Relaxed structures from a DFT study of the reaction GaH(g) → GaH* (adsorption of a growth species) on H-covered AlN(000-1); H on three top atoms in four

They can include metastable forms, forms that only their symmetry keeps from distorting, and reference structures, such as a clean host or a free molecule. Many lattices were held, and may come from another functional. Learned potentials proposed many of the starting structures, and made any amorphous part.

A slab (48 Al, 1 Ga, 28 H and 51 N atoms), relaxed in r2SCAN+rVV10 with the first 45 atoms held:
128
Lattice="10.7519 0 0 -5.3759 9.3114 0 0 0 25" pbc="T T F"
H 0.842 0.057 6
H 2.317 0.795 6
H 7.594 2.252 6
H 6.218 3.161 6
H 7.692 3.899 6
H 2.218 5.356 6
H 0.842 6.265 6
H 2.317 7.003 6
H -3.158 8.459 6
N 1.792 0 6.337
N 7.168 3.104 6.337
N 1.792 6.208 6.337
H 7.168 0 6.707
H -0.896 1.552 6.707
H 4.48 1.552 6.707
H 1.792 3.104 6.707
H -0.896 4.656 6.707
H 4.48 4.656 6.707
H -3.584 6.208 6.707
H -0.896 7.76 6.707
H 4.48 7.76 6.707
Al 1.792 0 8.287
Al 7.168 0 8.287
Al -0.896 1.552 8.287
Al 4.48 1.552 8.287
Al 1.792 3.104 8.287
Al 7.168 3.104 8.287
Al -0.896 4.656 8.287
Al 4.48 4.656 8.287
Al -3.584 6.208 8.287
Al 1.792 6.208 8.287
Al -0.896 7.76 8.287
Al 4.48 7.76 8.287
N 3.584 0 8.875
N 8.96 0 8.875
N 0.896 1.552 8.875
N 6.272 1.552 8.875
N -1.792 3.104 8.875
N 3.584 3.104 8.875
N 0.896 4.656 8.875
N 6.272 4.656 8.875
N -1.792 6.208 8.875
N 3.584 6.208 8.875
N -4.48 7.76 8.875
N 0.896 7.76 8.875
Al 8.96 -0.001 10.748
Al 3.585 3.104 10.748
Al -1.792 6.208 10.747
Al 3.578 0 10.763
Al 0.899 1.546 10.764
Al 6.275 1.557 10.763
Al 8.954 3.103 10.764
Al 0.898 4.659 10.759
Al 6.275 4.65 10.765
Al 3.582 6.207 10.76
Al -4.477 7.765 10.765
Al 0.898 7.756 10.759
N 1.793 0 11.394
N -0.896 1.551 11.369
N 4.48 1.553 11.369
N 1.793 3.105 11.369
N 7.168 3.103 11.394
N -0.894 4.656 11.369
N 4.479 4.656 11.372
N -3.583 6.208 11.369
N 1.792 6.207 11.382
N -0.894 7.759 11.369
N 4.479 7.759 11.372
N 1.792 9.31 11.369
Al 7.163 0.001 13.244
Al 4.486 1.541 13.245
Al -0.891 1.562 13.245
Al 1.787 3.102 13.244
Al -0.894 4.649 13.244
Al 4.485 4.662 13.25
Al 7.156 6.208 13.245
Al -0.894 7.766 13.244
Al 4.484 7.752 13.249
Al 1.792 0 13.294
Al 7.169 3.104 13.294
Al 1.797 6.207 13.265
N 8.96 0.002 13.876
N 6.264 1.533 13.87
N 0.888 1.57 13.87
N -1.772 3.106 13.871
N 3.584 3.101 13.875
N 0.895 4.652 13.871
N 6.263 4.67 13.871
N -1.793 6.207 13.873
N 3.588 6.207 13.878
N 6.263 7.745 13.871
N 0.895 7.762 13.871
N -1.772 9.309 13.871
Al 8.967 0.004 15.737
Al 3.591 3.098 15.737
Al 0.907 4.689 15.743
Al -1.802 6.207 15.734
Al 0.907 7.724 15.744
Al 0.929 1.494 15.762
Al 6.304 1.608 15.761
Al 8.894 3.105 15.766
Al 6.304 4.597 15.767
Al 3.555 6.206 15.767
Al -4.448 7.818 15.767
Al -1.858 9.31 15.765
N 1.793 0.003 16.292
N 4.483 1.544 16.331
N -0.893 1.558 16.331
N 1.791 3.111 16.331
N 7.169 3.1 16.292
N 4.482 4.649 16.319
N -0.896 4.658 16.325
N 1.789 6.207 16.334
N 7.162 6.207 16.331
N -0.896 7.756 16.325
N 4.481 7.764 16.32
N 1.791 9.303 16.33
H 4.454 4.711 17.343
H 4.457 7.704 17.345
H 7.165 0.007 17.355
H 9.856 1.546 17.355
H 4.48 1.556 17.355
H 1.791 3.097 17.356
H -0.879 4.692 17.35
H -3.581 6.207 17.355
H -0.879 7.724 17.35
Ga 1.716 6.207 18.447
H 3.419 6.19 18.528

A slab (48 Al, 1 Ga, 28 H and 51 N atoms), relaxed in r2SCAN+rVV10 with the first 45 atoms held:
128
Lattice="10.7519 0 0 -5.3759 9.3114 0 0 0 25" pbc="T T F"
H 0.842 0.057 6
H 2.317 0.795 6
H 7.594 2.252 6
H 6.218 3.161 6
H 7.692 3.899 6
H 2.218 5.356 6
H 0.842 6.265 6
H 2.317 7.003 6
H -3.158 8.459 6
N 1.792 0 6.337
N 7.168 3.104 6.337
N 1.792 6.208 6.337
H 7.168 0 6.707
H -0.896 1.552 6.707
H 4.48 1.552 6.707
H 1.792 3.104 6.707
H -0.896 4.656 6.707
H 4.48 4.656 6.707
H -3.584 6.208 6.707
H -0.896 7.76 6.707
H 4.48 7.76 6.707
Al 1.792 0 8.287
Al 7.168 0 8.287
Al -0.896 1.552 8.287
Al 4.48 1.552 8.287
Al 1.792 3.104 8.287
Al 7.168 3.104 8.287
Al -0.896 4.656 8.287
Al 4.48 4.656 8.287
Al -3.584 6.208 8.287
Al 1.792 6.208 8.287
Al -0.896 7.76 8.287
Al 4.48 7.76 8.287
N 3.584 0 8.875
N 8.96 0 8.875
N 0.896 1.552 8.875
N 6.272 1.552 8.875
N -1.792 3.104 8.875
N 3.584 3.104 8.875
N 0.896 4.656 8.875
N 6.272 4.656 8.875
N -1.792 6.208 8.875
N 3.584 6.208 8.875
N -4.48 7.76 8.875
N 0.896 7.76 8.875
Al 8.959 0 10.748
Al 3.584 3.104 10.748
Al -1.792 6.207 10.748
Al 3.581 0 10.758
Al 0.897 1.55 10.759
Al 6.276 1.557 10.764
Al 8.953 3.104 10.764
Al 6.275 4.65 10.764
Al 0.899 4.662 10.764
Al 3.577 6.207 10.764
Al -4.478 7.762 10.758
Al 0.899 7.754 10.764
N 1.792 0 11.381
N 7.168 0 11.37
N -0.895 1.551 11.371
N 4.478 1.551 11.37
N 1.792 3.103 11.371
N 7.167 3.104 11.396
N -0.896 4.656 11.369
N 4.479 4.655 11.37
N -3.584 6.209 11.37
N 1.792 6.208 11.396
N -0.897 7.761 11.37
N 4.481 7.761 11.37
Al 4.484 1.547 13.244
Al -0.895 1.559 13.246
Al 1.785 3.106 13.246
Al -0.89 4.645 13.246
Al 4.487 4.666 13.247
Al 7.161 6.205 13.244
Al -0.891 7.764 13.245
Al 4.481 7.753 13.244
Al 1.779 9.31 13.247
Al 1.791 0.002 13.262
Al 7.168 3.105 13.296
Al 1.791 6.208 13.297
N 3.586 0.001 13.871
N 6.259 1.536 13.871
N 0.893 1.555 13.871
N -1.774 3.102 13.874
N 3.585 3.105 13.876
N 0.888 4.639 13.873
N 6.264 4.674 13.875
N -1.791 6.205 13.87
N 3.604 6.21 13.872
N 0.884 7.775 13.875
N 6.269 7.757 13.87
N 3.582 9.31 13.876
Al 8.953 0.002 15.737
Al 0.909 1.524 15.749
Al 3.585 3.109 15.737
Al -1.789 6.203 15.731
Al -4.453 7.786 15.743
Al -1.83 9.3 15.746
Al 6.304 1.606 15.763
Al 8.892 3.104 15.77
Al 6.307 4.6 15.773
Al 0.929 4.713 15.769
Al 3.519 6.206 15.764
Al 0.925 7.701 15.773
N 1.79 0.001 16.336
N 7.163 -0.001 16.333
N 4.472 1.545 16.332
N 9.856 1.55 16.324
N 1.792 3.101 16.325
N 7.164 3.1 16.295
N -0.895 4.653 16.331
N 4.482 4.658 16.334
N -3.582 6.21 16.324
N 1.795 6.208 16.295
N -0.9 7.759 16.322
N 4.489 7.762 16.332
H -3.53 6.264 17.348
H -0.985 7.75 17.346
H 7.176 0.004 17.357
H -0.855 1.535 17.35
H 4.483 1.561 17.357
H 1.78 3.067 17.351
H 4.472 4.649 17.358
H -0.904 4.671 17.355
H 4.469 7.767 17.357
Ga 1.678 0.154 18.45
H -2.756 8.063 18.662
